Relaxed surfaces of HgIn4As4Se (R3m)

Miller indices refer to the conventional cell with roughly a = 4.4 Å, c = 53.7 Å. A slab's termination, or an adsorbate's site, needn't be the most stable one. Unless it was free, the lattice is the bulk crystal's, which may come from another functional.

A (11-20) slab (20 As, 5 Hg, 20 In and 5 Se atoms), relaxed in r2SCAN+rVV10:
50
Lattice="7.4552 0 0 2.4851 17.6427 0 0 0 22.9485" pbc="T T F"
As 7.557 2.633 6.885
As 5.069 6.133 6.921
As 2.584 9.638 6.915
As 7.571 13.136 6.899
Se 4.779 16.486 6.987
In 5.264 3.625 7.64
In 2.779 7.136 7.644
In 7.744 10.627 7.643
In 5.279 14.079 7.648
Hg 7.413 0.264 7.744
Hg 6.001 17.523 9.09
In 1.153 3.351 9.211
In 3.627 10.359 9.247
In 8.6 13.859 9.231
As 3.636 2.449 9.307
As 1.16 5.998 9.331
In 6.112 6.843 9.254
As 6.121 9.493 9.335
As 3.637 13.003 9.341
Se 8.527 16.466 9.425
Hg 0.021 0.01 11.474
As 7.426 2.572 11.474
In 4.881 3.299 11.474
As 4.921 5.976 11.474
In 2.427 6.865 11.474
As 2.438 9.521 11.474
In 7.386 10.383 11.474
As 7.416 13.04 11.474
In 4.902 13.876 11.474
Se 4.935 16.491 11.474
Se 8.527 16.466 13.524
As 3.636 2.449 13.642
As 1.16 5.998 13.618
As 6.121 9.493 13.614
As 3.637 13.003 13.608
In 1.153 3.351 13.737
In 6.112 6.843 13.694
In 3.627 10.359 13.701
In 8.6 13.859 13.718
Hg 6.001 17.523 13.858
Hg 7.413 0.264 15.204
In 5.264 3.625 15.308
In 2.779 7.136 15.305
In 7.744 10.627 15.306
In 5.279 14.079 15.3
As 5.069 6.133 16.027
As 2.584 9.638 16.034
As 7.571 13.136 16.05
Se 4.779 16.486 15.962
As 7.557 2.633 16.063

A (0 1 -1 20) slab (20 As, 5 Hg, 20 In and 5 Se atoms), relaxed in r2SCAN+rVV10 with the first 10 atoms held:
50
Lattice="4.3043 0 0 0 30.4766 0 0 0 23.1538" pbc="T T F"
In 2.152 3.089 11.548
As 0 7.658 11.544
In 2.152 9.165 11.52
Se 0 13.712 11.486
As 0 1.572 11.557
As 0 19.886 11.596
In 2.152 21.392 11.572
As 0 25.963 11.57
In 2.152 27.48 11.561
Hg 2.152 15.365 11.668
Se 0 19.676 6.887
As 0 1.393 7.008
As 0 7.457 6.978
As 0 25.757 7.031
As 0 13.656 7.062
In 2.152 2.668 7.722
In 2.152 8.744 7.694
Hg 2.152 21.022 7.677
In 2.152 27.029 7.74
In 2.152 14.909 7.863
In 0 0.08 9.327
In 0 6.175 9.302
In 0 12.243 9.276
Hg 0 18.726 9.308
In 0 24.429 9.347
As 2.152 4.658 9.42
As 2.152 10.718 9.398
Se 2.152 16.903 9.436
As 2.152 22.907 9.421
As 2.152 29.039 9.419
Se 2.152 10.796 13.578
As 2.152 4.617 13.719
In 0 6.11 13.689
As 2.152 22.974 13.711
As 2.152 29.049 13.7
In 0 0.089 13.784
As 2.152 16.852 13.763
In 0 18.386 13.791
In 0 24.499 13.807
Hg 0 12.594 13.942
Hg 2.152 8.801 15.195
In 2.152 2.638 15.428
In 2.152 20.984 15.391
In 2.152 27.075 15.413
In 2.152 14.914 15.498
Se 0 7.491 15.939
As 0 1.366 16.13
As 0 19.693 16.11
As 0 25.802 16.134
As 0 13.622 16.286

A (11-23) slab (40 As, 10 Hg, 40 In and 10 Se atoms), relaxed in r2SCAN+rVV10 with the first 40 atoms held:
100
Lattice="14.9104 0 0 -1.2425 17.7735 0 0 0 25.0215" pbc="T T F"
As 6.213 9.244 10.465
As 13.668 9.244 10.465
In 3.728 10.109 10.57
In 11.183 10.109 10.57
As 3.728 12.731 10.89
As 11.183 12.731 10.89
In 1.243 13.577 10.993
In 8.698 13.577 10.993
Se 1.243 16.163 11.309
Se 8.698 16.163 11.309
Hg 6.213 17.26 11.443
Hg 13.668 17.26 11.443
As 0 2.026 11.752
As 7.455 2.026 11.752
In 4.97 2.872 11.856
In 12.425 2.872 11.856
As 4.97 5.497 12.176
As 12.425 5.497 12.176
In 2.485 6.362 12.281
In 9.94 6.362 12.281
As 2.485 8.983 12.601
As 9.94 8.983 12.601
In 0 9.848 12.707
In 7.455 9.848 12.707
As 0 12.47 13.026
As 7.455 12.47 13.026
In 4.97 13.317 13.13
In 12.425 13.317 13.13
Se 4.97 15.902 13.445
Se 12.425 15.902 13.445
Hg 2.485 17 13.579
Hg 9.94 17 13.579
As 3.728 1.766 13.889
As 11.183 1.766 13.889
In 1.243 2.612 13.992
In 8.698 2.612 13.992
As 1.243 5.237 14.312
As 8.698 5.237 14.312
In 6.213 6.102 14.418
In 13.668 6.102 14.418
As 0.198 2.702 7.231
As 7.475 2.216 7.297
As 5.161 6.176 7.678
As 12.583 6.276 7.668
Hg 14.503 0.441 8.011
In 5.487 3.598 7.985
In 12.836 3.725 8.027
As 2.744 9.626 8.131
As 10.158 9.656 8.151
In 2.884 7.051 8.533
As 0.384 13.08 8.482
In 10.255 7.077 8.555
As 7.726 13.144 8.559
In 0.453 10.484 8.933
Se 5.206 16.482 8.941
In 7.864 10.566 8.955
Se 12.268 16.2 9.167
In 12.967 13.645 9.288
In 5.412 13.971 9.367
In 8.479 3.015 9.497
As 3.742 2.313 9.566
As 11.132 2.459 9.56
In 1.241 3.115 9.679
Hg 2.991 17.583 9.722
Hg 10.052 17.746 9.765
As 1.218 5.74 10.048
As 8.683 5.666 10.061
In 6.206 6.605 10.079
In 13.635 6.618 10.084
As 6.194 8.732 14.72
As 13.637 8.735 14.717
In 3.693 9.582 14.904
In 11.134 9.576 14.913
As 3.719 12.205 15.14
As 11.155 12.235 15.158
In 8.622 13.052 15.32
In 1.257 13.192 15.289
Se 8.445 15.712 15.498
Hg -0.912 17.035 15.523
In 12.83 2.728 15.678
In 5.352 2.765 15.687
Se 1.371 15.733 15.678
In 2.871 6.185 16.103
In 10.316 6.186 16.109
Hg 5.613 17.083 16.193
As 0.206 1.69 16.26
As 7.64 1.715 16.267
In 0.401 9.639 16.496
In 7.818 9.653 16.535
As 12.621 5.132 16.665
As 5.17 5.16 16.68
Hg 10.529 15.641 16.806
In 12.945 12.975 16.911
In 5.387 13.16 16.921
As 2.669 8.564 17.132
As 10.109 8.578 17.143
As 0.321 12.031 17.522
As 7.654 12.057 17.558
Se 4.693 15.365 17.843
Se 12.691 15.35 17.887

A (11-26) slab (20 As, 5 Hg, 20 In and 5 Se atoms), relaxed in r2SCAN+rVV10 with the first 21 atoms held:
50
Lattice="7.4552 0 0 2.4851 18.1602 0 0 0 26.0165" pbc="T T F"
As 6.213 8.792 10.922
In 3.728 9.639 11.129
As 7.455 1.473 11.352
In 4.97 2.301 11.554
As 3.728 12.205 11.755
In 8.698 13.033 11.957
As 4.97 4.87 12.18
In 2.485 5.717 12.387
Se 8.698 15.564 12.574
Hg 6.213 16.638 12.836
As 2.485 8.282 13.013
In 7.455 9.128 13.219
As 3.728 0.963 13.442
In 1.243 1.791 13.644
As 7.455 11.695 13.845
In 4.97 12.523 14.048
As 1.243 4.36 14.271
In 6.213 5.207 14.478
Se 4.97 15.054 14.665
Hg 2.485 16.128 14.927
As 6.213 7.772 15.104
As 7.616 2.163 6.933
In 5.665 3.535 7.664
As 5.147 6.093 7.787
As 2.754 9.392 8.656
In 2.834 6.772 8.758
As 3.778 2.236 9.174
In 1.135 2.737 9.23
As 7.855 12.811 9.407
Hg 5.952 17.953 9.367
In 7.923 10.179 9.547
As 1.2 5.281 10.118
In 6.188 6.216 10.219
In 5.511 13.265 10.246
Se 4.914 15.844 10.336
Hg 2.698 17.161 11.149
In 5.454 1.607 15.335
In 3.692 8.521 15.361
As 0.258 0.434 15.725
As 3.689 11.097 15.855
In 2.894 5.013 16.169
In 8.695 12.032 16.212
As 5.202 3.903 16.571
Se 8.918 14.549 16.875
In 7.871 8.431 17.003
Hg 6.446 14.627 17.252
As 2.694 7.27 17.471
In 5.316 11.637 17.82
As 7.674 10.691 18.288
Se 4.56 13.89 18.713
